Relaxed structures: Fd-3m TiW(110) [bcc (110)] on Pbca ZnAs(010)

3 cells of TiW(110) on 2 of ZnAs(010), with [1-1-2] along [001]; the film is strained by +3.1% and −3.0% in the plane and +0.2% along its normal. The learned potential PET-MAD placed the film on the substrate, for up to three pairs of terminations. DFT then relaxed up to 6 Å on each side of the interface, with the rest of the substrate held and the rest of the film rigid, and the same atoms of each slab alone.

The interface (56 As, 36 Ti, 36 W and 56 Zn atoms), relaxed in r2SCAN+rVV10:
184
Lattice="0 7.5307 0 -11.3219 0 0 0 0 50.4" pbc="T T F"
As -9.291 0.744 6.962
As -3.63 0.744 6.962
As -6.458 3.019 6.962
As -0.797 3.019 6.962
Zn -8.083 4.708 7.65
Zn -2.422 4.708 7.65
Zn -10.914 6.588 7.644
Zn -5.253 6.588 7.644
As -10.535 4.324 8.305
As -4.874 4.324 8.305
As -7.705 6.973 8.304
As -2.044 6.973 8.304
Zn -5.723 1.324 8.597
Zn -0.062 1.324 8.597
Zn -8.55 2.435 8.597
Zn -2.889 2.435 8.597
Zn -5.845 4.753 10.529
Zn -0.184 4.753 10.529
Zn -8.674 6.544 10.531
Zn -3.013 6.544 10.531
As -10.53 0.77 10.838
As -4.869 0.77 10.838
As -7.699 2.996 10.839
As -2.038 2.996 10.839
As -9.269 4.53 11.881
As -3.608 4.53 11.881
As -6.438 6.766 11.881
As -0.777 6.766 11.881
Zn -8.271 1.005 12.184
Zn -2.61 1.005 12.184
Zn -11.102 2.761 12.184
Zn -5.441 2.761 12.184
Zn -8.271 4.77 14.119
Zn -2.61 4.77 14.119
Zn -11.102 6.526 14.119
Zn -5.441 6.526 14.119
As -9.269 0.765 14.421
As -3.608 0.765 14.421
As -6.438 3.001 14.421
As -0.777 3.001 14.421
As -10.545 4.53 15.489
As -4.884 4.53 15.489
As -7.714 6.766 15.489
As -2.053 6.766 15.489
Zn -5.881 1.005 15.791
Zn -0.22 1.005 15.791
Zn -8.712 2.761 15.791
Zn -3.051 2.761 15.791
Zn -5.881 4.77 17.726
Zn -0.22 4.77 17.726
Zn -8.712 6.526 17.726
Zn -3.051 6.526 17.726
As -10.545 0.765 18.028
As -4.884 0.765 18.028
As -7.714 3.001 18.028
As -2.053 3.001 18.028
As -9.269 4.53 19.096
As -3.608 4.53 19.096
As -6.438 6.766 19.096
As -0.777 6.766 19.096
Zn -8.271 1.005 19.398
Zn -2.61 1.005 19.398
Zn -11.102 2.761 19.398
Zn -5.441 2.761 19.398
Zn -8.271 4.77 21.333
Zn -2.61 4.77 21.333
Zn -11.102 6.526 21.333
Zn -5.441 6.526 21.333
As -9.269 0.765 21.636
As -3.608 0.765 21.636
As -6.438 3.001 21.636
As -0.777 3.001 21.636
As -10.545 4.53 22.703
As -4.884 4.53 22.703
As -7.714 6.766 22.703
As -2.053 6.766 22.703
Zn -5.881 1.005 23.006
Zn -0.22 1.005 23.006
Zn -8.712 2.761 23.006
Zn -3.051 2.761 23.006
Zn -5.881 4.77 24.941
Zn -0.22 4.77 24.941
Zn -8.712 6.526 24.941
Zn -3.051 6.526 24.941
As -10.545 0.765 25.243
As -4.884 0.765 25.243
As -7.714 3.001 25.243
As -2.053 3.001 25.243
As -9.272 4.544 26.283
As -3.616 4.537 26.306
As -6.433 6.753 26.308
As -0.787 6.773 26.345
Zn -8.225 0.993 26.541
Zn -11.07 2.775 26.525
Zn -2.616 1.006 26.649
Zn -5.42 2.757 26.596
As -0.833 3.183 28.648
Zn -8.432 4.818 28.59
Zn -2.761 4.826 28.614
Zn -5.574 6.606 28.635
As -9.235 0.531 28.688
As -6.543 3.225 28.733
Zn -11.226 6.623 28.671
As -3.618 0.546 28.883
As -10.405 4.391 29.993
Zn -8.536 2.416 30.098
Zn -2.768 2.509 30.115
As -4.825 4.505 30.058
Zn -5.564 1.49 30.151
Zn -11.054 1.569 30.164
As -7.553 6.811 30.157
As -1.77 6.554 30.323
Ti -3.601 0.411 31.904
W -9.19 0.474 32.247
Ti -7.136 2.994 32.237
Ti -11.148 5.448 32.2
Ti -8.334 5.415 32.157
Ti -0.683 0.439 32.294
W -10.032 2.988 32.307
Ti -4.315 3.032 32.287
W -5.469 5.499 32.343
W -6.409 0.392 32.363
W -1.546 2.942 32.4
W -2.594 5.386 32.381
Ti -8.243 1.675 34.418
W -2.57 1.685 34.448
W -10.117 6.727 34.443
Ti -4.463 6.749 34.435
Ti -11.041 1.708 34.485
W -5.389 1.704 34.475
W -9.167 4.222 34.48
W -6.342 4.204 34.488
Ti -3.524 4.202 34.547
Ti -0.686 4.213 34.531
Ti -7.316 6.698 34.498
W -1.64 6.705 34.471
W -9.171 0.45 36.705
W -6.343 0.444 36.713
Ti -0.682 0.444 36.684
Ti -3.529 0.453 36.675
Ti -4.442 2.934 36.715
W -10.121 2.951 36.728
Ti -7.303 2.95 36.709
W -1.616 2.955 36.734
Ti -11.051 5.48 36.712
Ti -8.231 5.463 36.707
W -5.405 5.471 36.721
W -2.571 5.471 36.723
Ti -11.057 1.703 38.953
Ti -8.228 1.7 38.952
W -5.4 1.701 38.953
W -2.563 1.701 38.953
W -9.174 4.212 38.953
W -6.337 4.211 38.953
Ti -3.509 4.213 38.953
Ti -0.68 4.211 38.952
W -10.111 6.721 38.953
Ti -7.283 6.723 38.953
Ti -4.454 6.721 38.952
W -1.626 6.722 38.953
W -6.341 0.437 41.217
Ti -3.509 0.443 41.176
Ti -0.681 0.446 41.177
W -9.167 0.451 41.217
W -10.115 2.947 41.217
Ti -7.283 2.953 41.176
Ti -4.455 2.956 41.177
W -1.619 2.961 41.217
Ti -11.057 5.464 41.176
Ti -8.229 5.466 41.177
W -5.393 5.472 41.217
W -2.567 5.458 41.217
W -5.388 1.7 43.281
W -2.564 1.69 43.277
W -9.162 4.21 43.281
W -6.338 4.2 43.277
W -10.112 6.71 43.277
W -1.615 6.72 43.281
Ti -11.06 1.683 43.465
Ti -8.216 1.716 43.461
Ti -3.512 4.193 43.465
Ti -0.668 4.226 43.461
Ti -7.286 6.703 43.465
Ti -4.442 6.736 43.461

The strained slab of Fd-3m TiW(110) [bcc (110)] alone (36 Ti and 36 W atoms), relaxed in r2SCAN+rVV10:
72
Lattice="0 7.5307 0 -11.3219 0 0 0 0 25.6" pbc="T T F"
Ti -3.565 0.417 7.165
Ti -0.671 0.469 7.166
Ti -7.337 2.928 7.165
Ti -4.444 2.979 7.166
Ti -11.112 5.438 7.165
Ti -8.22 5.49 7.166
W -6.392 0.423 7.391
W -9.164 0.462 7.39
W -10.166 2.933 7.391
W -1.617 2.973 7.389
W -2.618 5.443 7.391
W -5.391 5.483 7.39
W -5.42 1.71 9.436
W -2.59 1.687 9.436
W -9.194 4.22 9.436
W -6.364 4.197 9.436
W -10.137 6.708 9.436
W -1.646 6.73 9.436
Ti -11.076 1.695 9.459
Ti -8.255 1.701 9.458
Ti -3.528 4.206 9.459
Ti -0.707 4.211 9.458
Ti -7.302 6.716 9.459
Ti -4.481 6.721 9.458
W -9.202 0.443 11.695
W -6.356 0.444 11.695
Ti -0.711 0.434 11.67
Ti -3.525 0.454 11.67
Ti -4.485 2.944 11.67
W -10.13 2.954 11.695
Ti -7.299 2.964 11.67
W -1.654 2.953 11.695
Ti -11.073 5.474 11.67
Ti -8.259 5.454 11.67
W -5.428 5.464 11.695
W -2.582 5.465 11.695
Ti -11.081 1.701 13.922
Ti -8.251 1.698 13.92
W -5.424 1.699 13.922
W -2.587 1.699 13.922
W -9.198 4.209 13.922
W -6.361 4.209 13.922
Ti -3.533 4.211 13.922
Ti -0.704 4.208 13.92
W -10.135 6.719 13.922
Ti -7.307 6.721 13.922
Ti -4.477 6.719 13.92
W -1.65 6.72 13.922
Ti -3.533 0.441 16.145
Ti -0.705 0.444 16.146
Ti -7.307 2.951 16.145
Ti -4.479 2.954 16.146
Ti -11.081 5.462 16.145
Ti -8.252 5.464 16.146
W -9.191 0.449 16.186
W -6.365 0.435 16.185
W -10.139 2.945 16.185
W -1.643 2.959 16.186
W -5.417 5.47 16.186
W -2.591 5.456 16.185
W -5.412 1.698 18.25
W -2.588 1.688 18.245
W -9.186 4.208 18.25
W -6.362 4.198 18.245
W -10.136 6.708 18.245
W -1.638 6.718 18.25
Ti -11.083 1.68 18.434
Ti -8.24 1.714 18.429
Ti -3.535 4.191 18.434
Ti -0.692 4.224 18.429
Ti -7.309 6.701 18.434
Ti -4.466 6.734 18.429
